Relaxed structures: Rb4BeP2

Films of Rb4BeP2 with (11-20) faces were cut to different thicknesses. Each has the bulk's composition, and bare surfaces. Indices refer to the conventional cell of the ordered crystal (R-3m). The in-plane lattice was held at the bulk's, and all atoms relaxed.

Rb4BeP2 (R-3m), relaxed in HSE06:
{"group": "R-3m", "cell": {"a": 5.833, "c": 25.9}, "sites": [["Be", "3a", 0, 0, 0], ["P", "6c", 0, 0, 0.0768], ["Rb", "6c", 0, 0, 0.2086], ["Rb", "6c", 0, 0, 0.3739]]}

The (11-20) surface of Rb4BeP2 (R-3m), 5.7 Å film, relaxed in HSE06:
14
Lattice="9.2668 -0.0208 0 -3.6508 9.4209 0 0 0 15.8716" pbc="T T F"
Rb 7.497 2.016 6.04
Rb -1.881 7.385 6.04
Rb 2.556 2.836 6.549
Rb 3.06 6.564 6.549
P 5.479 4.455 7.362
P 0.137 4.945 7.362
Be -1.825 4.71 7.54
Be 0 0 8.331
P 1.962 0.234 8.509
P 3.654 9.166 8.509
Rb 4.885 1.854 9.322
Rb 0.731 7.546 9.322
Rb -0.055 2.674 9.831
Rb 5.671 6.726 9.831

The (11-20) surface of Rb4BeP2 (R-3m), 5.7 Å film, relaxed in PBEsol:
14
Lattice="9.176 -0.0001 0 -3.5943 9.2752 0 0 0 15.8716" pbc="T T F"
Rb 7.418 2.017 6.048
Rb -1.836 7.258 6.048
Rb 2.55 2.787 6.549
Rb 3.032 6.488 6.549
P 5.414 4.413 7.383
P 0.167 4.862 7.383
Be -1.797 4.638 7.591
Be 0 0 8.281
P 1.965 0.225 8.489
P 3.617 9.051 8.489
Rb 4.829 1.85 9.322
Rb 0.752 7.425 9.322
Rb -0.039 2.62 9.824
Rb 5.621 6.655 9.824

The (11-20) surface of Rb4BeP2 (R-3m), 5.7 Å film, relaxed in r2SCAN:
14
Lattice="9.2674 -0.0147 0 -3.6448 9.4056 0 0 0 15.8716" pbc="T T F"
Rb 7.518 2.023 6.023
Rb -1.896 7.368 6.023
Rb 2.573 2.839 6.549
Rb 3.049 6.552 6.549
P 5.484 4.455 7.366
P 0.139 4.935 7.366
Be -1.822 4.703 7.558
Be 0 0 8.314
P 1.961 0.233 8.505
P 3.661 9.158 8.505
Rb 4.872 1.849 9.323
Rb 0.751 7.542 9.323
Rb -0.073 2.665 9.849
Rb 5.696 6.726 9.849

The (11-20) surface of Rb4BeP2 (R-3m), 8.6 Å film, relaxed in HSE06:
21
Lattice="9.2668 -0.0208 0 -3.6508 9.4209 0 0 0 18.7432" pbc="T T F"
Rb 7.435 1.493 6.336
Rb -1.819 7.907 6.336
Rb 2.467 2.852 6.506
Be -1.825 4.71 6.502
Rb 3.149 6.548 6.506
P 5.524 4.155 6.627
P 0.092 5.245 6.627
Be 0 0 9.372
P 1.93 0.497 9.372
Rb 4.96 2.062 9.372
Rb -0.374 3.357 9.372
Rb 5.99 6.044 9.372
Rb 0.656 7.338 9.372
P 3.686 8.904 9.372
P 5.524 4.155 12.116
P 0.092 5.245 12.116
Rb 2.467 2.852 12.237
Be -1.825 4.71 12.241
Rb 3.149 6.548 12.237
Rb 7.435 1.493 12.407
Rb -1.819 7.907 12.407

The (11-20) surface of Rb4BeP2 (R-3m), 8.6 Å film, relaxed in PBEsol:
21
Lattice="9.176 -0.0001 0 -3.5943 9.2752 0 0 0 18.7432" pbc="T T F"
Rb 7.359 1.453 6.377
Rb -1.777 7.822 6.377
Be -1.797 4.638 6.54
Rb 2.432 2.812 6.571
Rb 3.15 6.463 6.571
P 5.467 4.076 6.68
P 0.115 5.199 6.68
Be 0 0 9.372
P 1.926 0.519 9.372
Rb 4.921 2.032 9.372
Rb -0.393 3.309 9.372
Rb 5.975 5.966 9.372
Rb 0.66 7.243 9.372
P 3.656 8.756 9.372
P 5.467 4.076 12.063
P 0.115 5.199 12.063
Rb 2.432 2.812 12.172
Be -1.797 4.638 12.203
Rb 3.15 6.463 12.172
Rb 7.359 1.453 12.366
Rb -1.777 7.822 12.366

The (11-20) surface of Rb4BeP2 (R-3m), 8.6 Å film, relaxed in r2SCAN:
21
Lattice="9.2674 -0.0147 0 -3.6448 9.4056 0 0 0 18.7432" pbc="T T F"
Rb 7.46 1.474 6.335
Rb -1.837 7.917 6.335
Rb 2.463 2.852 6.546
Be -1.822 4.703 6.501
Rb 3.159 6.539 6.546
P 5.535 4.135 6.644
P 0.088 5.256 6.644
Be 0 0 9.372
P 1.924 0.514 9.372
Rb 4.964 2.051 9.372
Rb -0.433 3.342 9.372
Rb 6.056 6.049 9.372
Rb 0.659 7.34 9.372
P 3.698 8.877 9.372
P 5.535 4.135 12.099
P 0.088 5.256 12.099
Rb 2.463 2.852 12.197
Be -1.822 4.703 12.242
Rb 3.159 6.539 12.197
Rb 7.46 1.474 12.408
Rb -1.837 7.917 12.408

The (11-20) surface of Rb4BeP2 (R-3m), 11.5 Å film, relaxed in HSE06:
28
Lattice="9.2668 -0.0208 0 -3.6508 9.4209 0 0 0 21.6147" pbc="T T F"
Rb 7.528 1.557 6.275
Rb -1.912 7.843 6.275
Rb 2.479 2.851 6.45
Rb 3.137 6.549 6.45
Be -1.825 4.71 6.679
P 5.526 4.156 6.753
P 0.09 5.244 6.753
Be 0 0 9.038
P 1.905 0.579 9.063
P 3.711 8.821 9.063
Rb 4.991 1.989 9.376
Rb 0.625 7.411 9.376
Rb -0.228 3.44 9.508
Rb 5.844 5.96 9.508
Rb 7.669 1.25 12.107
Rb -2.053 8.15 12.107
Rb 2.45 2.7 12.239
Rb 3.166 6.7 12.239
P 5.537 4.111 12.552
Be -1.825 4.71 12.576
P 0.079 5.29 12.552
Be 0 0 14.935
P 1.916 0.533 14.862
P 3.701 8.867 14.862
Rb 4.962 1.839 15.165
Rb 0.654 7.561 15.165
Rb -0.087 3.133 15.34
Rb 5.703 6.267 15.34

The (11-20) surface of Rb4BeP2 (R-3m), 11.5 Å film, relaxed in PBEsol:
28
Lattice="9.176 -0.0001 0 -3.5943 9.2752 0 0 0 21.6147" pbc="T T F"
Rb 7.451 1.524 6.343
Rb -1.869 7.751 6.343
Rb 2.453 2.81 6.518
Rb 3.129 6.465 6.518
Be -1.797 4.638 6.741
P 5.465 4.086 6.818
P 0.117 5.189 6.818
Be 0 0 9.073
P 1.903 0.593 9.104
P 3.679 8.682 9.104
Rb 4.954 1.973 9.42
Rb 0.628 7.302 9.42
Rb -0.231 3.392 9.528
Rb 5.813 5.883 9.528
Rb 7.61 1.246 12.087
Rb -2.028 8.029 12.087
Rb 2.425 2.665 12.195
Rb 3.157 6.61 12.195
P 5.476 4.045 12.511
Be -1.797 4.638 12.542
P 0.106 5.23 12.511
P 1.914 0.551 14.796
P 3.668 8.724 14.796
Be 0 0 14.874
Rb 4.926 1.828 15.097
Rb 0.656 7.447 15.097
Rb -0.072 3.113 15.272
Rb 5.654 6.162 15.272

The (11-20) surface of Rb4BeP2 (R-3m), 11.5 Å film, relaxed in r2SCAN:
28
Lattice="9.2674 -0.0147 0 -3.6448 9.4056 0 0 0 21.6147" pbc="T T F"
Rb 7.544 1.54 6.28
Rb -1.922 7.851 6.28
Rb 2.482 2.852 6.473
Rb 3.141 6.539 6.473
Be -1.822 4.703 6.684
P 5.534 4.141 6.769
P 0.089 5.25 6.769
Be 0 0 9.052
P 1.9 0.592 9.084
P 3.723 8.799 9.084
Rb 4.997 1.989 9.409
Rb 0.625 7.402 9.409
Rb -0.269 3.427 9.513
Rb 5.892 5.964 9.513
Rb 7.714 1.261 12.102
Rb -2.092 8.13 12.102
Rb 2.448 2.699 12.206
Rb 3.175 6.692 12.206
P 5.545 4.096 12.531
P 0.078 5.294 12.531
Be -1.822 4.703 12.563
P 1.911 0.547 14.846
P 3.711 8.844 14.846
Be 0 0 14.931
Rb 4.963 1.837 15.142
Rb 0.659 7.554 15.142
Rb -0.099 3.148 15.335
Rb 5.722 6.243 15.335

The (11-20) surface of Rb4BeP2 (R-3m), 14.4 Å film, relaxed in HSE06:
35
Lattice="9.2668 -0.0208 0 -3.6508 9.4209 0 0 0 24.4863" pbc="T T F"
Rb 7.49 1.522 6.264
Rb -1.874 7.878 6.264
Rb 2.47 2.857 6.451
Rb 3.146 6.543 6.451
Be -1.825 4.71 6.555
P 5.529 4.149 6.661
P 0.087 5.251 6.661
Be 0 0 9.135
P 1.902 0.587 9.156
P 3.714 8.813 9.156
Rb 4.993 2.016 9.335
Rb 0.623 7.384 9.335
Rb -0.326 3.397 9.409
Rb 5.942 6.003 9.409
Rb 7.563 1.108 12.243
Rb 2.402 2.753 12.243
P 5.58 3.983 12.243
Be -1.825 4.71 12.243
P 0.036 5.417 12.243
Rb 3.214 6.647 12.243
Rb -1.947 8.292 12.243
Rb -0.326 3.397 15.078
Rb 5.942 6.003 15.078
Rb 4.993 2.016 15.151
Rb 0.623 7.384 15.151
P 1.902 0.587 15.33
P 3.714 8.813 15.33
Be 0 0 15.351
P 5.529 4.149 17.825
P 0.087 5.251 17.825
Be -1.825 4.71 17.931
Rb 2.47 2.857 18.035
Rb 3.146 6.543 18.035
Rb 7.49 1.522 18.222
Rb -1.874 7.878 18.222

The (11-20) surface of Rb4BeP2 (R-3m), 14.4 Å film, relaxed in PBEsol:
35
Lattice="9.176 -0.0001 0 -3.5943 9.2752 0 0 0 24.4863" pbc="T T F"
Rb 7.41 1.485 6.355
Rb -1.829 7.79 6.355
Rb 2.441 2.815 6.545
Rb 3.141 6.46 6.545
Be -1.797 4.638 6.638
P 5.469 4.076 6.752
P 0.113 5.199 6.752
Be 0 0 9.186
P 1.901 0.599 9.212
P 3.681 8.676 9.212
Rb 4.951 1.993 9.394
Rb 0.631 7.282 9.394
Rb -0.325 3.349 9.452
Rb 5.907 5.926 9.452
Rb 7.508 1.109 12.243
Rb 2.376 2.714 12.243
P 5.517 3.927 12.243
Be -1.797 4.638 12.243
P 0.065 5.348 12.243
Rb 3.206 6.561 12.243
Rb -1.926 8.166 12.243
Rb -0.325 3.349 15.035
Rb 5.907 5.926 15.035
Rb 4.951 1.993 15.093
Rb 0.631 7.282 15.093
Be 0 0 15.3
P 1.901 0.599 15.274
P 3.681 8.676 15.274
P 5.469 4.076 17.734
P 0.113 5.199 17.734
Be -1.797 4.638 17.848
Rb 2.441 2.815 17.942
Rb 3.141 6.46 17.942
Rb 7.41 1.485 18.131
Rb -1.829 7.79 18.131

The (11-20) surface of Rb4BeP2 (R-3m), 14.4 Å film, relaxed in r2SCAN:
35
Lattice="9.2674 -0.0147 0 -3.6448 9.4056 0 0 0 24.4863" pbc="T T F"
Rb 7.511 1.507 6.272
Rb -1.889 7.884 6.272
Rb 2.472 2.856 6.475
Rb 3.151 6.535 6.475
Be -1.822 4.703 6.56
P 5.536 4.136 6.677
P 0.086 5.255 6.677
Be 0 0 9.145
P 1.898 0.596 9.17
P 3.724 8.795 9.17
Rb 4.992 2.011 9.352
Rb -0.361 3.382 9.415
Rb 5.983 6.008 9.415
Rb 0.63 7.38 9.352
Rb 7.602 1.119 12.243
Rb 2.4 2.748 12.243
P 5.586 3.977 12.243
Be -1.822 4.703 12.243
P 0.036 5.413 12.243
Rb 3.223 6.643 12.243
Rb -1.979 8.272 12.243
Rb 4.992 2.011 15.134
Rb -0.361 3.382 15.071
Rb 5.983 6.008 15.071
Rb 0.63 7.38 15.134
Be 0 0 15.341
P 1.898 0.596 15.316
P 3.724 8.795 15.316
P 5.536 4.136 17.809
P 0.086 5.255 17.809
Be -1.822 4.703 17.926
Rb 2.472 2.856 18.011
Rb 3.151 6.535 18.011
Rb 7.511 1.507 18.215
Rb -1.889 7.884 18.215
